Relaxed structures from a DFT study of In on Ga's site at the threading edge (a-type) dislocation in GaN (P63mc)

They can include metastable forms and reference structures, such as a clean host or a free molecule. Learned potentials proposed many of the starting structures, and made any amorphous part.

The defect in the dipole's cell (Ga339InN340), relaxed in r2SCAN:
680
Lattice="27.1054 0 -0.0001 1.511 27.6512 -0.0001 0 0 10.3674" pbc="T T T"
Ga 12.817 1.769 -0.001
Ga 26.249 1.753 -0.001
Ga 2.557 1.933 -0.001
Ga 9.426 1.946 -0.001
Ga 4.123 4.733 0
Ga 7.866 4.752 0.001
Ga 17.964 9.785 0.002
Ga 21.074 9.762 0.001
Ga 24.175 9.829 0.002
Ga 14.907 9.941 0
Ga 27.198 10.041 -0.001
Ga 11.893 10.131 0
Ga 19.493 12.505 0
Ga 22.607 12.528 0
Ga 13.496 12.898 -0.001
Ga 10.525 13.126 0
Ga 7.514 13.287 0
In 21.037 15.244 0.024
Ga 15.055 15.67 0.002
Ga 27.004 15.772 0.001
Ga 12.07 15.867 0.003
Ga 2.906 15.977 0.003
Ga 9.044 16.017 0.003
Ga 5.972 16.058 0.002
Ga 16.729 18.419 0.004
Ga 25.332 18.48 0.004
Ga 13.699 18.61 0.004
Ga 1.273 18.688 0.004
Ga 10.623 18.75 0.004
Ga 4.379 18.799 0.003
Ga 7.507 18.818 0.003
Ga 18.845 21.135 0.004
Ga 23.215 21.157 0.003
Ga 15.575 21.289 -0.001
Ga 26.499 21.336 -0.001
Ga 12.339 21.45 0
Ga 2.654 21.491 0
Ga 9.118 21.543 0.001
Ga 5.892 21.559 0
Ga 21.031 23.707 0.005
Ga 17.523 23.905 0.005
Ga 24.548 23.924 0.005
Ga 14.143 24.078 0
Ga 27.948 24.102 0
Ga 4.197 24.243 -0.001
Ga 10.808 24.227 0
Ga 7.506 24.285 0
Ga 19.344 26.496 -0.001
Ga 22.719 26.497 -0.001
Ga 15.938 26.665 0.001
Ga 26.141 26.668 0.002
Ga 2.443 26.842 0
Ga 12.553 26.838 0
Ga 5.835 26.992 -0.001
N 17.975 9.808 1.947
N 21.078 9.774 1.944
N 24.172 9.85 1.945
N 14.905 9.954 1.947
N 11.877 10.146 1.946
N 27.212 10.052 1.942
N 3.036 10.376 1.924
N 8.942 10.42 1.925
N 5.988 10.651 1.901
N 19.523 12.559 1.938
N 22.576 12.581 1.938
N 16.501 12.704 1.939
N 25.584 12.774 1.936
N 13.507 12.918 1.945
N 1.437 13.068 1.937
N 10.532 13.138 1.939
N 4.439 13.295 1.93
N 7.526 13.316 1.931
N 18.046 15.425 1.931
N 24.023 15.468 1.93
N 15.077 15.689 1.945
N 26.98 15.786 1.941
N 12.084 15.883 1.944
N 2.89 15.993 1.94
N 9.056 16.034 1.942
N 5.971 16.071 1.941
N 19.575 18.115 1.911
N 22.485 18.132 1.91
N 16.691 18.443 1.941
N 25.366 18.5 1.939
N 13.683 18.624 1.946
N 1.287 18.698 1.944
N 4.384 18.804 1.946
N 7.51 18.823 1.947
N 10.622 18.76 1.947
N 18.584 21.163 1.933
N 23.469 21.183 1.932
N 15.491 21.302 1.95
N 26.58 21.344 1.949
N 19.521 1.531 1.963
N 16.191 1.588 1.965
N 22.858 1.573 1.964
N 12.816 1.746 1.964
N 26.252 1.725 1.964
N 2.561 1.909 1.967
N 9.421 1.925 1.967
N 5.995 2.086 1.974
N 17.88 4.276 1.959
N 21.164 4.261 1.959
N 24.473 4.332 1.96
N 14.584 4.37 1.961
N 0.732 4.492 1.963
N 11.241 4.535 1.964
N 4.169 4.706 1.972
N 7.818 4.726 1.973
N 19.524 7.005 1.953
N 22.734 7.026 1.953
N 16.32 7.07 1.955
N 25.957 7.139 1.954
N 13.119 7.212 1.956
N 2.094 7.359 1.952
N 9.891 7.413 1.953
N 5.212 7.796 1.951
N 6.781 7.807 1.952
N 12.315 21.449 1.953
N 2.679 21.485 1.952
N 9.114 21.539 1.954
N 5.899 21.552 1.953
N 21.031 23.643 1.981
N 17.511 23.89 1.969
N 24.559 23.904 1.969
N 14.136 24.063 1.961
N 27.956 24.082 1.961
N 4.199 24.224 1.96
N 10.808 24.211 1.961
N 7.507 24.269 1.96
N 19.349 26.463 1.97
N 22.715 26.462 1.97
N 15.938 26.639 1.966
N 26.142 26.638 1.965
N 2.443 26.813 1.964
N 12.553 26.815 1.964
N 5.831 26.967 1.966
N 9.18 26.968 1.966
N 21.036 15.294 2.099
Ga 19.915 19.946 2.493
Ga 22.142 19.962 2.491
Ga 17.849 0.675 2.591
Ga 21.192 0.673 2.591
Ga 14.47 0.828 2.592
Ga 24.587 0.824 2.592
Ga 0.889 1 2.593
Ga 11.083 1.004 2.593
Ga 4.309 1.17 2.591
Ga 7.68 1.172 2.591
Ga 16.215 3.437 2.591
Ga 19.52 3.379 2.591
Ga 22.831 3.421 2.591
Ga 12.879 3.588 2.592
Ga 26.187 3.563 2.592
Ga 2.485 3.749 2.596
Ga 9.498 3.769 2.596
Ga 5.995 3.966 2.597
Ga 17.907 6.12 2.592
Ga 21.135 6.104 2.592
Ga 14.683 6.214 2.592
Ga 24.375 6.173 2.591
Ga 0.531 6.329 2.591
Ga 11.448 6.377 2.591
Ga 3.819 6.53 2.592
Ga 8.175 6.553 2.593
Ga 19.519 8.844 2.595
Ga 16.398 8.912 2.596
Ga 22.65 8.864 2.595
Ga 25.761 8.975 2.596
Ga 13.322 9.057 2.595
Ga 1.702 9.185 2.596
Ga 10.29 9.247 2.597
Ga 4.611 9.553 2.59
Ga 7.378 9.57 2.59
Ga 17.974 11.641 2.592
Ga 21.057 11.605 2.59
Ga 24.137 11.683 2.591
Ga 14.943 11.798 2.593
Ga 27.154 11.895 2.591
Ga 11.945 11.998 2.593
Ga 3.009 12.197 2.592
Ga 8.972 12.241 2.592
Ga 5.988 12.407 2.592
Ga 19.488 14.363 2.637
Ga 22.598 14.385 2.636
Ga 16.491 14.538 2.589
Ga 25.59 14.606 2.587
Ga 13.519 14.766 2.593
Ga 1.443 14.899 2.592
Ga 10.527 14.97 2.593
Ga 4.449 15.099 2.595
Ga 7.507 15.12 2.595
Ga 21.036 17.117 2.62
Ga 18.058 17.248 2.581
Ga 24.014 17.29 2.581
Ga 15.129 17.535 2.593
Ga 26.939 17.621 2.593
Ga 12.114 17.72 2.593
Ga 2.862 17.815 2.594
Ga 5.953 17.892 2.594
Ga 9.052 17.858 2.594
Ga 16.982 20.265 2.589
Ga 25.082 20.315 2.588
Ga 13.858 20.455 2.587
Ga 28.222 20.521 2.588
Ga 4.307 20.63 2.59
Ga 10.692 20.59 2.59
Ga 7.504 20.652 2.59
Ga 19.157 22.92 2.595
Ga 22.907 22.938 2.594
Ga 15.762 23.122 2.586
Ga 26.317 23.158 2.586
Ga 2.562 23.313 2.588
Ga 12.433 23.28 2.588
Ga 5.865 23.385 2.59
Ga 9.144 23.373 2.589
Ga 21.031 25.548 2.589
Ga 17.597 25.723 2.592
Ga 24.473 25.735 2.592
Ga 14.205 25.897 2.591
Ga 27.886 25.913 2.591
Ga 4.168 26.063 2.591
Ga 7.506 26.111 2.59
Ga 10.836 26.052 2.59
N 17.911 6.124 4.545
N 21.128 6.11 4.545
N 14.707 6.214 4.544
N 24.35 6.178 4.544
N 0.45 6.321 4.54
N 11.533 6.364 4.541
N 3.563 6.489 4.521
N 8.437 6.51 4.522
N 19.515 8.838 4.539
N 16.399 8.901 4.538
N 22.644 8.858 4.538
N 13.339 9.041 4.537
N 25.745 8.964 4.535
N 1.664 9.165 4.531
N 10.332 9.223 4.533
N 4.54 9.538 4.502
N 7.454 9.555 4.503
N 17.963 11.624 4.53
N 21.057 11.588 4.527
N 24.146 11.666 4.529
N 14.937 11.782 4.535
N 27.16 11.88 4.532
N 11.941 11.977 4.536
N 3.005 12.192 4.523
N 8.978 12.235 4.525
N 5.99 12.371 4.512
N 16.487 14.526 4.527
N 25.597 14.596 4.525
N 13.512 14.746 4.537
N 1.449 14.888 4.531
N 10.521 14.958 4.534
N 4.455 15.082 4.528
N 7.5 15.104 4.529
N 21.038 17.028 4.532
N 18.083 17.248 4.51
N 23.992 17.291 4.51
N 15.147 17.519 4.538
N 26.923 17.612 4.535
N 12.119 17.709 4.54
N 2.857 17.807 4.537
N 9.049 17.849 4.538
N 5.949 17.886 4.537
N 20.246 19.868 4.541
N 21.815 19.879 4.54
N 17.134 20.253 4.546
N 24.934 20.306 4.545
N 13.905 20.452 4.548
N 28.177 20.522 4.546
N 4.293 20.635 4.546
N 10.703 20.591 4.546
N 7.502 20.656 4.546
N 17.845 0.699 4.558
N 21.196 0.699 4.558
N 14.47 0.852 4.556
N 24.586 0.853 4.556
N 0.888 1.029 4.557
N 11.084 1.028 4.557
N 4.313 1.203 4.562
N 7.675 1.203 4.562
N 19.519 3.395 4.552
N 22.829 3.441 4.552
N 16.216 3.453 4.552
N 12.887 3.602 4.553
N 26.179 3.583 4.553
N 2.471 3.764 4.56
N 9.512 3.779 4.561
N 5.996 4.026 4.573
N 19.487 14.341 4.56
N 22.601 14.362 4.56
N 19.207 22.945 4.566
N 22.86 22.965 4.565
N 15.783 23.131 4.556
N 26.297 23.172 4.555
N 2.555 23.331 4.552
N 12.439 23.294 4.553
N 5.862 23.401 4.551
N 9.145 23.386 4.551
N 21.031 25.582 4.566
N 17.602 25.744 4.559
N 24.468 25.759 4.559
N 14.207 25.919 4.556
N 27.883 25.94 4.556
N 4.17 26.091 4.556
N 7.505 26.133 4.555
N 10.833 26.077 4.556
Ga 4.885 7.714 5.085
Ga 7.111 7.73 5.087
Ga 16.187 1.613 5.182
Ga 19.52 1.553 5.182
Ga 22.86 1.602 5.182
Ga 12.818 1.769 5.183
Ga 26.249 1.753 5.183
Ga 2.556 1.933 5.183
Ga 9.426 1.946 5.183
Ga 5.995 2.12 5.18
Ga 17.881 4.291 5.181
Ga 21.162 4.278 5.181
Ga 14.59 4.384 5.18
Ga 24.466 4.351 5.18
Ga 0.712 4.507 5.178
Ga 11.261 4.545 5.177
Ga 4.122 4.734 5.184
Ga 7.866 4.752 5.185
Ga 19.522 7.009 5.182
Ga 22.72 7.031 5.181
Ga 16.332 7.072 5.181
Ga 25.913 7.142 5.179
Ga 13.165 7.21 5.179
Ga 1.947 7.351 5.179
Ga 10.042 7.401 5.18
Ga 17.971 9.801 5.184
Ga 21.074 9.768 5.185
Ga 24.168 9.844 5.184
Ga 14.909 9.944 5.184
Ga 27.196 10.044 5.184
Ga 11.895 10.132 5.184
Ga 3.013 10.375 5.179
Ga 8.969 10.417 5.18
Ga 5.99 10.575 5.168
Ga 19.516 12.527 5.189
Ga 22.583 12.548 5.189
Ga 16.495 12.694 5.184
Ga 25.59 12.765 5.183
Ga 13.5 12.898 5.184
Ga 1.445 13.057 5.182
Ga 10.526 13.125 5.184
Ga 4.452 13.266 5.183
Ga 7.514 13.287 5.183
Ga 21.038 15.257 5.19
Ga 18.04 15.431 5.187
Ga 24.032 15.474 5.187
Ga 15.074 15.666 5.183
Ga 26.985 15.769 5.183
Ga 12.078 15.866 5.186
Ga 2.898 15.975 5.186
Ga 9.046 16.017 5.187
Ga 5.97 16.057 5.186
Ga 19.639 18.11 5.184
Ga 22.425 18.127 5.184
Ga 16.733 18.418 5.188
Ga 25.327 18.479 5.188
Ga 13.701 18.608 5.188
Ga 1.271 18.686 5.188
Ga 10.624 18.749 5.187
Ga 4.377 18.797 5.187
Ga 7.507 18.817 5.187
Ga 18.85 21.118 5.186
Ga 23.209 21.141 5.184
Ga 15.576 21.289 5.183
Ga 26.498 21.335 5.183
Ga 12.34 21.449 5.184
Ga 2.653 21.49 5.183
Ga 9.118 21.543 5.184
Ga 5.892 21.558 5.184
Ga 21.031 23.703 5.19
Ga 17.525 23.9 5.188
Ga 24.546 23.919 5.188
Ga 14.144 24.078 5.184
Ga 27.948 24.102 5.184
Ga 4.197 24.243 5.183
Ga 10.809 24.227 5.183
Ga 7.506 24.284 5.183
Ga 19.345 26.495 5.183
Ga 22.719 26.496 5.183
Ga 15.939 26.663 5.185
Ga 26.141 26.667 5.185
Ga 2.443 26.842 5.184
Ga 12.553 26.838 5.184
Ga 5.835 26.992 5.183
Ga 9.176 26.991 5.182
N 19.521 1.531 7.147
N 16.191 1.588 7.148
N 22.858 1.573 7.148
N 12.816 1.746 7.148
N 26.252 1.725 7.147
N 17.88 4.276 7.143
N 21.164 4.261 7.143
N 24.474 4.332 7.144
N 14.584 4.369 7.144
N 0.732 4.492 7.146
N 11.241 4.535 7.147
N 19.523 7.004 7.137
N 22.734 7.025 7.137
N 16.32 7.069 7.137
N 25.958 7.138 7.137
N 13.119 7.212 7.139
N 2.094 7.359 7.136
N 9.891 7.413 7.137
N 5.212 7.796 7.135
N 6.781 7.807 7.136
N 17.974 9.807 7.128
N 21.078 9.771 7.129
N 24.174 9.849 7.126
N 14.905 9.954 7.131
N 11.877 10.146 7.129
N 27.212 10.052 7.126
N 3.036 10.376 7.107
N 8.942 10.42 7.109
N 5.988 10.651 7.085
N 19.524 12.538 7.115
N 22.575 12.56 7.115
N 16.503 12.706 7.126
N 25.582 12.775 7.123
N 13.507 12.917 7.129
N 1.437 13.068 7.12
N 10.532 13.138 7.123
N 4.439 13.295 7.114
N 7.526 13.316 7.114
N 21.037 15.29 7.124
N 18.032 15.439 7.113
N 24.037 15.482 7.111
N 15.075 15.688 7.126
N 26.982 15.785 7.123
N 12.083 15.883 7.127
N 2.891 15.993 7.123
N 9.056 16.034 7.125
N 5.971 16.071 7.124
N 19.56 18.128 7.09
N 22.501 18.145 7.089
N 16.689 18.444 7.126
N 25.368 18.501 7.124
N 13.682 18.625 7.129
N 1.288 18.698 7.127
N 4.384 18.804 7.13
N 7.51 18.823 7.131
N 10.621 18.76 7.13
N 18.586 21.164 7.114
N 23.468 21.184 7.113
N 15.491 21.303 7.134
N 26.58 21.345 7.133
N 12.315 21.449 7.136
N 2.679 21.485 7.136
N 9.114 21.539 7.137
N 5.899 21.553 7.137
N 14.136 24.064 7.145
N 27.956 24.082 7.145
N 4.199 24.224 7.144
N 10.808 24.211 7.144
N 7.507 24.269 7.144
N 15.938 26.639 7.149
N 26.143 26.638 7.149
N 2.444 26.814 7.147
N 12.553 26.815 7.148
N 5.831 26.967 7.15
N 9.18 26.968 7.15
N 2.561 1.908 7.15
N 9.421 1.925 7.151
N 5.995 2.086 7.157
N 4.169 4.706 7.155
N 7.818 4.726 7.156
N 21.031 23.644 7.166
N 17.51 23.891 7.152
N 24.56 23.905 7.152
N 19.349 26.463 7.154
N 22.715 26.463 7.154
Ga 19.489 14.361 7.743
Ga 22.598 14.382 7.743
Ga 21.036 17.113 7.725
Ga 19.915 19.949 7.682
Ga 22.142 19.965 7.68
Ga 17.849 0.675 7.775
Ga 21.192 0.673 7.775
Ga 14.469 0.828 7.776
Ga 24.587 0.825 7.776
Ga 0.889 1 7.777
Ga 11.083 1.004 7.777
Ga 4.309 1.17 7.775
Ga 7.68 1.172 7.774
Ga 16.215 3.437 7.775
Ga 19.519 3.379 7.775
Ga 22.831 3.421 7.775
Ga 12.879 3.588 7.775
Ga 26.187 3.563 7.776
Ga 2.485 3.749 7.78
Ga 9.498 3.769 7.78
Ga 5.995 3.966 7.78
Ga 17.906 6.119 7.776
Ga 21.135 6.103 7.775
Ga 14.683 6.214 7.775
Ga 24.375 6.172 7.775
Ga 0.531 6.329 7.774
Ga 11.447 6.377 7.774
Ga 3.819 6.53 7.775
Ga 8.174 6.553 7.777
Ga 19.518 8.842 7.777
Ga 16.397 8.91 7.778
Ga 22.652 8.862 7.777
Ga 25.761 8.974 7.778
Ga 13.322 9.057 7.779
Ga 1.702 9.185 7.78
Ga 10.29 9.247 7.78
Ga 4.611 9.553 7.773
Ga 7.378 9.57 7.773
Ga 17.973 11.638 7.779
Ga 21.057 11.599 7.78
Ga 24.137 11.679 7.779
Ga 14.943 11.798 7.777
Ga 27.154 11.895 7.775
Ga 11.944 11.998 7.777
Ga 3.009 12.197 7.776
Ga 8.972 12.241 7.776
Ga 5.988 12.407 7.776
Ga 16.489 14.54 7.777
Ga 25.592 14.608 7.776
Ga 13.518 14.767 7.775
Ga 1.444 14.899 7.775
Ga 10.526 14.97 7.776
Ga 4.449 15.099 7.778
Ga 7.507 15.12 7.778
Ga 18.056 17.253 7.775
Ga 24.016 17.294 7.775
Ga 15.127 17.533 7.775
Ga 26.941 17.62 7.775
Ga 12.113 17.72 7.776
Ga 2.863 17.815 7.777
Ga 5.953 17.892 7.777
Ga 9.051 17.857 7.777
Ga 16.983 20.266 7.771
Ga 25.081 20.316 7.771
Ga 13.858 20.455 7.771
Ga 28.222 20.521 7.771
Ga 4.307 20.63 7.773
Ga 10.692 20.59 7.773
Ga 7.504 20.652 7.774
Ga 19.156 22.921 7.777
Ga 22.908 22.939 7.776
Ga 15.762 23.122 7.769
Ga 26.317 23.159 7.769
Ga 2.562 23.313 7.772
Ga 12.433 23.28 7.772
Ga 5.865 23.385 7.773
Ga 9.144 23.373 7.773
Ga 21.031 25.549 7.772
Ga 17.597 25.723 7.775
Ga 24.474 25.735 7.775
Ga 14.204 25.897 7.775
Ga 27.886 25.913 7.775
Ga 4.168 26.063 7.774
Ga 7.506 26.111 7.774
Ga 10.836 26.052 7.774
N 21.038 17.142 9.621
N 17.845 0.699 9.742
N 21.196 0.7 9.742
N 14.469 0.853 9.74
N 24.586 0.854 9.739
N 0.888 1.029 9.741
N 11.084 1.028 9.741
N 4.314 1.203 9.745
N 7.675 1.203 9.745
N 19.519 3.395 9.736
N 22.829 3.44 9.736
N 16.215 3.453 9.736
N 12.886 3.601 9.736
N 26.179 3.583 9.736
N 2.472 3.763 9.744
N 9.511 3.779 9.744
N 17.91 6.122 9.729
N 21.128 6.108 9.728
N 14.705 6.211 9.728
N 24.351 6.176 9.728
N 0.452 6.318 9.724
N 11.532 6.363 9.725
N 3.563 6.488 9.704
N 8.437 6.509 9.706
N 19.515 8.834 9.722
N 16.393 8.892 9.721
N 22.645 8.854 9.721
N 13.337 9.039 9.721
N 25.751 8.955 9.718
N 1.666 9.164 9.715
N 10.331 9.222 9.717
N 4.541 9.537 9.685
N 7.454 9.555 9.686
N 17.944 11.598 9.717
N 21.057 11.588 9.721
N 24.164 11.641 9.715
N 14.929 11.778 9.718
N 27.168 11.876 9.715
N 11.938 11.977 9.72
N 3.008 12.191 9.707
N 8.977 12.234 9.708
N 5.99 12.37 9.696
N 19.363 14.269 9.651
N 22.725 14.294 9.651
N 16.45 14.524 9.714
N 25.633 14.594 9.712
N 13.498 14.746 9.72
N 1.463 14.889 9.714
N 10.516 14.958 9.717
N 4.46 15.082 9.712
N 7.5 15.103 9.713
N 18.083 17.246 9.706
N 23.993 17.289 9.705
N 15.143 17.52 9.721
N 26.927 17.613 9.718
N 12.117 17.71 9.723
N 2.859 17.808 9.72
N 9.048 17.849 9.722
N 5.95 17.886 9.721
N 20.246 19.905 9.732
N 21.815 19.916 9.731
N 17.134 20.255 9.729
N 24.934 20.308 9.728
N 13.904 20.454 9.731
N 28.178 20.523 9.73
N 4.294 20.636 9.729
N 10.703 20.591 9.73
N 7.502 20.656 9.729
N 19.203 22.957 9.748
N 22.863 22.976 9.747
N 15.782 23.132 9.74
N 26.298 23.173 9.739
N 2.555 23.331 9.736
N 12.439 23.294 9.736
N 5.862 23.401 9.735
N 9.145 23.387 9.735
N 21.031 25.585 9.749
N 17.601 25.747 9.743
N 24.47 25.763 9.742
N 14.206 25.92 9.74
N 27.883 25.941 9.739
N 4.17 26.091 9.74
N 7.506 26.133 9.739
N 10.833 26.077 9.74
N 5.996 4.025 9.756
Ga 4.886 7.713 10.269
Ga 7.111 7.73 10.271
Ga 16.187 1.612 10.366
Ga 19.52 1.553 10.366
Ga 22.86 1.602 10.366
Ga 5.996 2.12 10.364
Ga 17.88 4.289 10.365
Ga 21.162 4.276 10.365
Ga 24.466 4.349 10.364
Ga 14.589 4.382 10.363
Ga 0.713 4.505 10.361
Ga 11.261 4.545 10.361
Ga 19.522 7.006 10.365
Ga 22.72 7.028 10.365
Ga 16.329 7.066 10.365
Ga 25.915 7.136 10.363
Ga 13.164 7.209 10.362
Ga 1.948 7.35 10.363
Ga 10.042 7.401 10.363
Ga 3.014 10.375 10.362
Ga 8.968 10.416 10.363
Ga 5.99 10.574 10.351
Ga 16.488 12.689 10.364
Ga 25.597 12.76 10.363
Ga 1.449 13.058 10.365
Ga 4.454 13.267 10.366
Ga 18.009 15.416 10.363
Ga 24.063 15.461 10.363
Ga 19.637 18.14 10.36
Ga 22.427 18.157 10.361
Ga 9.176 26.991 10.366
